Relaxed surfaces of Ni2Mn3O8 (R-3m)

Miller indices refer to the conventional cell with roughly a = 5.8 Å, c = 13.9 Å. A slab's termination, or an adsorbate's site, needn't be the most stable one. Unless it was free, the lattice is the bulk crystal's, which may come from another functional.

A (0001) slab (18 Mn, 12 Ni and 48 O atoms, net moment 54 μB), relaxed in r2SCAN+U:
78
Lattice="5.7667 0 0 0 9.9883 0 0 0 28.8131" pbc="T T F"
Ni 0 0.006 7.379
O 1.348 0.773 8.495
O 4.419 0.773 8.495
O 0 8.444 8.512
O 0 3.306 8.558
O 2.883 3.397 8.579
O 1.502 5.805 8.595
O 4.265 5.805 8.595
O 2.883 8.352 8.579
Mn 1.458 4.18 9.499
Mn 4.308 4.18 9.499
Mn 2.883 6.623 9.508
Mn 0 1.705 9.576
Ni 2.883 1.682 9.579
Ni 0 6.642 9.647
Mn 1.456 9.144 9.587
Mn 4.31 9.144 9.587
O 0 0 10.515
O 2.883 4.998 10.496
O 1.32 2.547 10.573
O 4.447 2.547 10.573
O 0 4.837 10.578
O 1.556 7.587 10.593
O 4.21 7.587 10.593
O 2.883 9.877 10.576
Ni 0 3.347 11.968
Ni 2.883 8.309 11.999
O 2.883 1.662 13.431
O 0 1.793 13.378
O 1.333 4.102 13.383
O 4.434 4.102 13.383
O 0 6.661 13.443
O 2.883 6.783 13.394
O 1.551 9.09 13.389
O 4.216 9.09 13.389
Ni 0 0 14.407
Mn 2.883 0 14.407
Mn 1.441 2.499 14.397
Mn 4.326 2.499 14.397
Mn 0 4.994 14.407
Ni 2.883 4.994 14.407
Mn 1.441 7.49 14.416
Mn 4.326 7.49 14.416
O 1.551 0.898 15.424
O 4.216 0.898 15.424
O 2.883 3.205 15.42
O 0 3.327 15.37
O 1.333 5.886 15.43
O 4.434 5.886 15.43
O 0 8.196 15.435
O 2.883 8.326 15.382
Ni 2.883 1.679 16.814
Ni 0 6.641 16.845
O 2.883 0.111 18.237
O 1.556 2.401 18.22
O 4.21 2.401 18.22
O 0 5.151 18.235
O 1.32 7.442 18.24
O 4.447 7.442 18.24
O 0 0 18.299
O 2.883 4.99 18.318
Mn 1.456 0.844 19.227
Mn 4.31 0.844 19.227
Ni 0 3.346 19.166
Mn 0 8.283 19.237
Ni 2.883 8.306 19.234
Mn 2.883 3.366 19.305
Mn 1.458 5.808 19.315
Mn 4.308 5.808 19.315
O 2.883 1.637 20.234
O 1.502 4.184 20.218
O 4.265 4.184 20.218
O 2.883 6.591 20.234
O 0 1.545 20.301
O 0 6.682 20.255
O 1.348 9.215 20.318
O 4.419 9.215 20.318
Ni 0 9.982 21.434

A (0001) slab (9 Mn, 6 Ni and 24 O atoms, net moment 27 μB), relaxed in r2SCAN+U with the first 13 atoms held:
39
Lattice="5.7667 0 0 -2.8834 4.9942 0 0 0 27.412" pbc="T T F"
O 1.332 0.769 11.984
O 4.434 0.769 11.984
O 0 3.329 12.037
O 2.883 3.456 11.984
Mn 0 1.665 13.005
Ni 2.883 1.665 13.005
Mn -1.442 4.162 13.005
Mn 1.442 4.162 13.005
O 0 0 13.974
O -1.332 2.56 14.026
O 1.332 2.56 14.026
O 0 4.868 14.026
Ni 0 3.329 15.428
O 0 0 7.177
O 2.883 0.026 7.223
O 1.465 2.484 7.223
O 4.302 2.484 7.223
Mn 1.452 0.838 8.115
Mn 4.315 0.838 8.115
Mn 2.883 3.318 8.115
Ni 0 3.329 8.253
O 2.883 1.665 9.101
O 0 1.542 9.177
O -1.548 4.223 9.177
O 1.548 4.223 9.177
Ni 0 0 10.553
O 0 1.773 16.853
O -1.348 4.108 16.853
O 1.348 4.108 16.853
O 2.883 1.665 16.962
Ni 0 0 17.869
Mn -1.429 2.504 17.878
Mn 1.429 2.504 17.878
Mn 0 4.98 17.878
O 0 3.329 18.869
O 1.507 0.87 18.983
O 4.26 0.87 18.983
O 2.883 3.254 18.983
Ni 2.883 1.665 20.04
